Relaxed surfaces of Y2Si2O7 (P21/c)

Miller indices refer to the conventional cell with roughly a = 4.7 Å, b = 10.8 Å, c = 5.6 Å, beta = 96.0°. A slab's termination, or an adsorbate's site, needn't be the most stable one. Unless it was free, the lattice is the bulk crystal's, which may come from another functional.

A (010) slab (14 O, 4 Si and 4 Y atoms), relaxed in r2SCAN:
22
Lattice="4.7009 0 0 -0.5933 5.5623 0 0 0 25.1071" pbc="T T F"
O -0.154 4.502 7.653
O 2.997 2.236 7.938
Y 1.845 0.436 8.285
Si 3.655 3.548 8.597
O 2.54 4.579 9.273
O -0.178 3.061 9.929
O 1.271 0.813 10.337
Si 0.454 2.052 11.044
Y 2.366 4.997 11.472
O 1.467 2.975 11.914
O 3.976 1.399 11.955
O 1.764 0.194 13.193
O 3.679 4.18 13.152
Y 2.663 2.216 13.635
Si 0.158 4.834 14.063
O 0.974 3.594 14.77
O 0.118 0.28 15.178
O 2.837 1.798 15.834
Si 3.952 0.767 16.51
Y 1.549 3.217 16.822
O 2.7 5.017 17.169
O 0.142 1.721 17.454

A (011) slab (42 O, 12 Si and 12 Y atoms), relaxed in r2SCAN:
66
Lattice="4.7009 0 0 -0.5933 12.1943 0 0 0 29.6853" pbc="T T F"
O 4.436 1.511 7.556
Y 2.879 2.993 7.89
O 1.193 4.408 8.21
O 0.514 11.442 8.151
O 3.001 8.129 8.644
Si 0.579 0.686 8.652
Y 1.525 9.692 8.817
O 1.828 1.642 9.178
Si 0.431 4.623 9.616
O 3.897 3.527 9.673
O 4.404 6.083 9.781
Si 3.755 7.571 9.952
O 4.406 0.456 10.054
O 0.297 8.617 10.213
O 2.434 10.43 10.633
O 1.412 4.387 10.903
Y 2.616 2.394 11.185
Si 3.363 11.619 11.247
O 2.829 7.532 11.319
Y 1.287 9.1 12.138
O -0.106 10.969 12.081
O 3.091 0.427 12.202
Y 2.31 5.662 12.51
O 3.647 3.815 12.581
O 0.972 2.088 12.779
O 0.726 7.245 13.226
Si 0.118 3.249 13.549
Y 1.429 0.073 13.692
O 2.075 10.323 13.822
O 1.125 4.417 14.051
O 3.387 6.073 14.474
Si -0.151 7.192 14.608
O 4.108 2.537 14.843
O 3.811 8.634 14.843
Si 3.072 10.077 15.077
O -0.466 11.196 15.211
O 2.39 0.657 15.634
O 0.846 6.945 15.863
Y 2.085 5.001 15.994
Si 3.396 1.825 16.136
O 2.195 10.023 16.459
O 2.542 2.987 16.906
O 4.568 1.259 17.104
Y 0.611 11.607 17.175
O 0.423 4.647 17.483
Y 1.634 8.169 17.547
O 3.027 6.3 17.604
Si 4.259 5.649 18.438
O 0.092 9.736 18.366
Y 0.898 2.68 18.5
O 2.102 0.688 18.782
O 0.487 6.838 19.052
O 2.624 8.652 19.473
O 3.809 4.618 19.631
Si 3.867 9.698 19.733
O 3.218 11.185 19.904
O 4.318 1.547 20.012
Si 3.083 0.452 20.069
O 1.687 3.432 20.508
Y 1.396 7.577 20.868
Si 2.935 4.388 21.033
O -0.08 9.14 21.041
O 2.321 0.666 21.475
O 2.407 5.826 21.535
Y 0.635 2.081 21.795
O 3.779 3.564 22.13

A (001) slab (28 O, 8 Si and 8 Y atoms), relaxed in r2SCAN:
44
Lattice="4.7009 0 0 0 10.8518 0 0 0 26.4381" pbc="T T F"
O 4.511 2.722 7.814
O 3.099 5.867 8.131
Y 2.685 3.915 8.36
O 3.099 8.939 8.844
Si 0.235 1.931 9.128
Y 1.98 7.166 9.343
O 1.807 1.974 9.42
O 4.299 0.481 9.492
O 1.282 4.906 9.898
Si 3.962 9.723 9.908
O 0.594 8.873 10.267
O 4.244 2.948 10.355
Si 0.546 4.117 11.086
O 3.182 10.062 11.327
Y 2.733 1.401 11.397
O 2.646 7.21 11.499
O 4.214 5.052 11.913
O 1.556 3.318 12.058
Y 1.405 9.063 12.309
O 1.08 0.449 12.594
Si 3.582 6.427 12.561
O 0.079 7.38 13.114
O 3.732 1.954 13.324
O 2.731 5.875 13.844
Si 0.229 1.001 13.877
Y 2.406 3.637 14.129
O 2.255 8.743 14.38
O 4.298 10.477 14.525
O 1.165 1.784 14.939
Y 1.078 6.826 15.041
O 0.629 4.636 15.111
Si 3.265 9.543 15.352
O 4.268 8.374 16.084
O 3.217 3.448 16.171
Si 4.55 4.298 16.53
O 2.529 10.332 16.54
O 4.213 5.907 16.946
O 2.004 7.4 17.018
Y 1.831 1.74 17.095
Si 3.576 7.357 17.31
O 0.712 3.513 17.594
Y 1.126 9.341 18.078
O 0.712 0.441 18.307
O 4.001 8.148 18.624
